Relaxed structures from a DFT study of interstitial N in HfZrO4 (P-1)

They can include metastable forms and reference structures, such as a clean host or a free molecule. Learned potentials proposed many of the starting structures, and made any amorphous part.

A periodic cell (Hf12NO48Zr12, charge -2, net moment 1 μB), relaxed in DD-RSH-CAM:
73
Lattice="-6.0065 5.1987 -5.2178 -6.0416 -5.2094 -5.2139 -3.3502 0.0228 10.493" pbc="T T T"
O -8.573 -0.878 -7.087
Zr -10.238 0.263 -6.879
Hf -7.47 2.735 -6.363
Hf -7.357 -2.385 -6.339
O -9.004 1.531 -5.744
O -10.965 -1.248 -5.352
O -6.324 -3.915 -5.147
O -6.243 1.237 -5.088
O -11.417 1.308 -5.066
O -8.151 -1.68 -4.466
O -8.138 3.517 -4.459
Hf -9.831 -2.8 -4.145
Hf -9.806 2.355 -4.079
Zr -12.074 -0.204 -3.702
Zr -6.922 -0.242 -3.692
O -8.585 0.926 -3.274
O -5.378 -1.364 -2.735
O -10.507 -1.331 -2.741
O -5.435 3.738 -2.716
O -5.898 -3.857 -2.462
O -10.936 1.342 -2.462
O -5.821 1.289 -2.464
O -12.793 -0.871 -1.762
O -7.7 -0.926 -1.816
O -2.559 -0.896 -1.846
O -7.671 4.303 -1.83
Zr -9.377 0.221 -1.471
Zr -4.244 0.217 -1.526
Zr -14.488 0.234 -1.431
Hf -6.489 -2.391 -1.07
Hf -6.468 2.818 -1.076
O -8.202 -3.485 -0.754
O -3.059 1.737 -0.815
O -8.179 1.7 -0.731
O -10.064 -1.255 -0.116
O -4.923 -1.265 -0.122
O -5.354 1.287 0.13
O -10.53 1.323 0.152
O -12.268 -1.9 0.85
O -7.253 -1.695 0.803
O -7.226 3.508 0.809
Hf -8.975 -2.79 1.131
Hf -8.933 2.388 1.128
N -13.419 0.238 1.339
Zr -6.04 -0.207 1.517
Zr -0.853 -0.221 1.477
Zr -11.376 -0.117 1.529
O -7.705 0.918 1.831
O -2.588 0.915 1.808
O -7.778 -4.31 1.857
O -12.451 1.699 2.402
O -9.604 -1.349 2.533
O -4.473 -1.322 2.507
O -9.62 3.867 2.486
O -4.896 1.359 2.739
O -10.074 -3.856 2.765
O -9.954 1.339 2.783
O -6.77 -0.858 3.364
Zr -8.487 0.206 3.726
Zr -3.319 0.24 3.695
Hf -5.584 -2.329 4.129
Hf -5.572 2.811 4.158
O -7.339 -3.361 4.368
O -7.29 1.711 4.444
O -9.174 -1.259 5.136
O -4.004 -1.254 5.102
O -9.194 3.9 5.09
O -4.456 1.268 5.354
O -6.375 -1.568 5.915
Hf -7.967 -2.852 6.344
Hf -8.038 2.381 6.328
Zr -5.145 -0.2 6.755
O -6.873 0.889 7.089

A periodic cell (Hf12NO48Zr12, charge -3), relaxed in DD-RSH-CAM:
73
Lattice="-6.0065 5.1987 -5.2178 -6.0416 -5.2094 -5.2139 -3.3502 0.0228 10.493" pbc="T T T"
O -8.625 -0.933 -7.032
Zr -10.311 0.221 -6.689
Hf -7.403 -2.389 -6.305
Hf -7.406 2.835 -6.32
O -9.106 1.702 -5.956
O -10.992 -1.261 -5.348
O -11.466 1.329 -5.077
O -6.294 1.29 -5.093
O -6.302 -3.894 -5.05
O -8.16 -1.703 -4.41
O -8.159 3.493 -4.42
Hf -9.908 -2.788 -4.069
Hf -9.885 2.391 -4.094
Hf -4.711 -2.825 -4.049
Zr -6.98 -0.185 -3.709
Zr -12.467 -0.077 -3.741
O -8.66 0.914 -3.412
O -5.37 3.885 -2.753
O -10.511 -1.345 -2.673
O -5.395 -1.304 -2.722
O -5.851 -3.843 -2.456
O -5.827 1.372 -2.493
O -10.91 1.358 -2.441
O -12.943 -0.858 -1.886
O -2.596 -0.9 -1.823
O -7.646 -0.748 -1.828
O -7.65 4.307 -1.797
Zr -9.442 0.207 -1.503
Zr -4.241 0.253 -1.52
Hf -6.523 -2.3 -1.113
Hf -6.498 2.798 -1.063
O -8.323 -3.165 -1.039
O -8.237 1.731 -0.786
O -3.061 1.722 -0.76
O -10.103 -1.218 -0.079
O -4.915 -1.237 -0.117
O -5.374 1.267 0.112
O -10.534 1.257 0.184
O -8.266 -4.902 0.599
O -7.26 -1.636 0.72
O -12.474 -1.602 0.772
O -7.144 3.275 0.864
Hf -8.887 -2.934 1.052
Hf -8.974 2.396 1.107
Zr -6.058 -0.203 1.538
Zr -0.991 -0.21 1.545
Zr -11.196 -0.231 1.567
O -7.82 0.849 1.843
O -2.667 0.885 1.835
O -12.852 0.967 2.018
O -7.484 -3.675 2.409
O -9.684 -1.369 2.531
O -4.549 -1.336 2.494
O -9.643 3.84 2.52
O -4.989 1.358 2.7
O -10.074 -3.907 2.829
O -10.097 1.345 2.798
O -6.856 -0.899 3.417
Zr -8.523 0.238 3.729
Zr -8.517 -4.887 3.817
Zr -3.334 0.275 3.877
Hf -5.708 -2.421 4.136
Hf -5.562 2.803 4.153
O -7.372 1.765 4.442
O -7.238 -3.645 4.79
O -4.13 -1.37 5.089
O -9.201 -1.243 5.139
O -9.225 3.98 5.152
N -4.592 1.317 5.34
O -6.436 -1.631 6.025
Hf -8.07 2.433 6.339
Zr -5.13 -0.164 6.703
O -6.874 0.967 7.102

A periodic cell (Hf12NO48Zr12, charge -2, net moment 1 μB), relaxed in DD-RSH-CAM:
73
Lattice="-6.0065 5.1987 -5.2178 -6.0416 -5.2094 -5.2139 -3.3502 0.0228 10.493" pbc="T T T"
O -8.62 -0.91 -7.04
Zr -10.313 0.229 -6.706
Hf -7.414 -2.387 -6.311
Hf -7.406 2.83 -6.312
O -9.114 1.714 -5.976
O -10.993 -1.246 -5.338
O -6.305 -3.908 -5.064
O -11.456 1.314 -5.075
O -6.296 1.286 -5.096
O -8.166 -1.704 -4.423
O -8.149 3.49 -4.401
Hf -9.906 -2.792 -4.098
Hf -9.881 2.398 -4.102
Zr -12.289 -0.161 -3.701
Zr -6.983 -0.191 -3.711
O -8.673 0.906 -3.412
O -10.551 -1.329 -2.704
O -5.399 -1.31 -2.735
O -5.385 3.88 -2.742
O -5.851 -3.839 -2.468
O -5.84 1.37 -2.495
O -10.93 1.363 -2.439
O -12.917 -0.851 -1.851
O -2.584 -0.883 -1.81
O -7.673 -0.787 -1.839
O -7.658 4.361 -1.753
Zr -9.429 0.225 -1.506
Zr -4.249 0.243 -1.529
Hf -6.521 -2.317 -1.107
Hf -6.505 2.809 -1.07
O -8.297 -3.255 -0.974
O -8.242 1.744 -0.79
O -3.075 1.732 -0.776
O -10.105 -1.213 -0.095
O -4.924 -1.249 -0.114
O -5.377 1.265 0.101
O -10.532 1.283 0.181
O -7.282 -1.621 0.71
O -12.462 -1.622 0.784
O -8.231 -4.921 0.895
O -7.123 3.274 0.872
Hf -8.971 -2.851 1.036
Hf -8.96 2.398 1.126
Zr -6.073 -0.207 1.526
Zr -0.982 -0.198 1.549
Zr -11.209 -0.212 1.56
O -7.819 0.85 1.844
O -2.671 0.895 1.826
O -12.877 0.952 1.955
O -7.506 -3.735 2.294
O -9.683 -1.367 2.509
O -4.538 -1.326 2.508
O -9.645 3.833 2.547
O -4.987 1.361 2.695
O -10.08 -3.888 2.815
O -10.096 1.34 2.796
O -6.847 -0.907 3.408
Zr -8.52 0.236 3.731
Zr -8.542 -4.924 3.794
Zr -3.39 0.295 3.813
Hf -5.645 -2.376 4.173
Hf -5.585 2.803 4.154
O -7.37 1.761 4.44
O -7.282 -3.551 4.657
O -4.076 -1.322 5.113
O -9.205 -1.243 5.132
O -9.214 3.98 5.155
N -4.58 1.319 5.322
O -6.401 -1.638 6.037
Hf -8.076 2.429 6.344
Hf -8.066 -2.788 6.402
Zr -5.126 -0.151 6.724
O -6.878 0.957 7.095

A periodic cell (Hf12NO48Zr12, charge +2, atomic moments summing to 0.8 μB), relaxed in r2SCAN:
73
Lattice="-6.0065 5.1987 -5.2178 -6.0416 -5.2094 -5.2139 -3.3502 0.0228 10.493" pbc="T T T"
O -8.481 -0.879 -7.088
Zr -10.274 0.152 -6.673
Hf -7.354 -2.423 -6.306
Hf -7.387 2.838 -6.324
O -9.085 1.71 -6.104
O -10.901 -1.281 -5.31
O -6.27 -3.925 -5.095
O -11.387 1.265 -5.09
O -6.272 1.256 -5.107
O -8.112 -1.741 -4.43
O -8.129 3.457 -4.424
Hf -9.816 -2.825 -4.126
Hf -4.822 2.329 -4.112
Hf -9.839 2.4 -4.128
Zr -12.028 -0.219 -3.667
Zr -6.977 -0.219 -3.69
O -8.682 0.879 -3.412
O -10.433 -1.36 -2.69
O -5.356 -1.311 -2.731
O -5.305 3.846 -2.72
O -5.703 -3.838 -2.508
O -5.858 1.36 -2.497
O -10.967 1.355 -2.442
O -12.764 -0.944 -1.8
O -7.661 -0.889 -1.77
O -2.526 -0.849 -1.805
O -7.605 4.339 -1.791
Zr -9.365 0.238 -1.484
Zr -4.244 0.238 -1.511
Zr -14.446 0.214 -1.426
Hf -6.454 -2.391 -1.079
Hf -6.465 2.817 -1.066
O -8.168 -3.48 -0.77
O -8.174 1.757 -0.785
O -3.041 1.752 -0.806
O -4.899 -1.28 -0.118
O -10.077 -1.287 -0.021
O -5.358 1.284 0.122
O -10.465 1.298 0.175
N -13.162 -0.169 0.555
O -7.198 -1.742 0.839
O -12.553 -1.374 0.841
O -7.178 3.479 0.81
Hf -8.88 -2.863 1.132
Hf -8.89 2.46 1.114
Zr -6.021 -0.213 1.527
Zr -0.914 -0.22 1.504
O -12.9 0.702 1.57
Zr -10.826 -0.175 1.66
O -7.756 -4.358 1.845
O -7.756 0.9 1.849
O -2.605 0.892 1.811
O -4.436 -1.354 2.505
O -9.568 3.869 2.539
O -9.447 -1.363 2.575
O -4.913 1.372 2.733
O -10.07 -3.834 2.771
O -10.029 1.373 2.787
O -6.665 -0.776 3.512
Zr -3.329 0.219 3.725
Zr -8.374 0.276 3.796
Hf -5.496 2.794 4.096
Hf -5.571 -2.371 4.171
O -7.366 -3.29 4.372
O -7.236 1.804 4.544
O -3.999 -1.244 5.148
O -9.203 3.89 5.149
O -9.138 -1.242 5.171
O -4.48 1.326 5.366
O -6.305 -1.77 6.132
Hf -8.115 -2.653 6.3
Zr -5.122 -0.175 6.79
O -6.845 0.992 7.073
